Relaxed crystal structures

Li4Rh6PtGe6 (Im-3m), relaxed in r2SCAN:
{"group": "Im-3m", "cell": {"a": 8.005}, "sites": [["Li", "8c", 0.25, 0.25, 0.25], ["Rh", "12d", 0.25, 0, 0.5], ["Pt", "2a", 0, 0, 0], ["Ge", "12e", 0.3149, 0, 0]]}

Sc4Fe7Ge6 (Im-3m), relaxed in r2SCAN:
{"group": "Im-3m", "cell": {"a": 7.95}, "sites": [["Sc", "8c", 0.25, 0.25, 0.25], ["Fe", "12d", 0.25, 0, 0.5], ["Fe", "2a", 0, 0, 0], ["Ge", "12e", 0.3175, 0, 0]]}

Sc4MgCo6Ge6 (Im-3m), relaxed in r2SCAN:
{"group": "Im-3m", "cell": {"a": 7.994}, "sites": [["Sc", "8c", 0.25, 0.25, 0.25], ["Co", "12d", 0.25, 0, 0.5], ["Mg", "2a", 0, 0, 0], ["Ge", "12e", 0.3344, 0, 0]]}

Y4MgRh6Ge6 (Im-3m), relaxed in r2SCAN:
{"group": "Im-3m", "cell": {"a": 8.496}, "sites": [["Y", "8c", 0.25, 0.25, 0.25], ["Rh", "12d", 0.25, 0, 0.5], ["Mg", "2a", 0, 0, 0], ["Ge", "12e", 0.3374, 0, 0]]}

Y4MgCo6Ge6 (Im-3m), relaxed in r2SCAN:
{"group": "Im-3m", "cell": {"a": 8.272}, "sites": [["Y", "8c", 0.25, 0.25, 0.25], ["Co", "12d", 0.25, 0, 0.5], ["Mg", "2a", 0, 0, 0], ["Ge", "12e", 0.3412, 0, 0]]}

ThNi4Ge12 (Im-3), relaxed in r2SCAN:
{"group": "Im-3", "cell": {"a": 8.334}, "sites": [["Th", "2a", 0, 0, 0], ["Ni", "8c", 0.25, 0.25, 0.25], ["Ge", "24g", 0, 0.1618, 0.3497]]}

Ce4MgRh6Ge6 (Im-3m), relaxed in r2SCAN:
{"group": "Im-3m", "cell": {"a": 8.652}, "sites": [["Ce", "8c", 0.25, 0.25, 0.25], ["Rh", "12d", 0.25, 0, 0.5], ["Mg", "2a", 0, 0, 0], ["Ge", "12e", 0.3421, 0, 0]]}

Ce4MgCo6Ge6 (Im-3m), relaxed in r2SCAN:
{"group": "Im-3m", "cell": {"a": 8.398}, "sites": [["Ce", "8c", 0.25, 0.25, 0.25], ["Co", "12d", 0.25, 0, 0.5], ["Mg", "2a", 0, 0, 0], ["Ge", "12e", 0.3435, 0, 0]]}
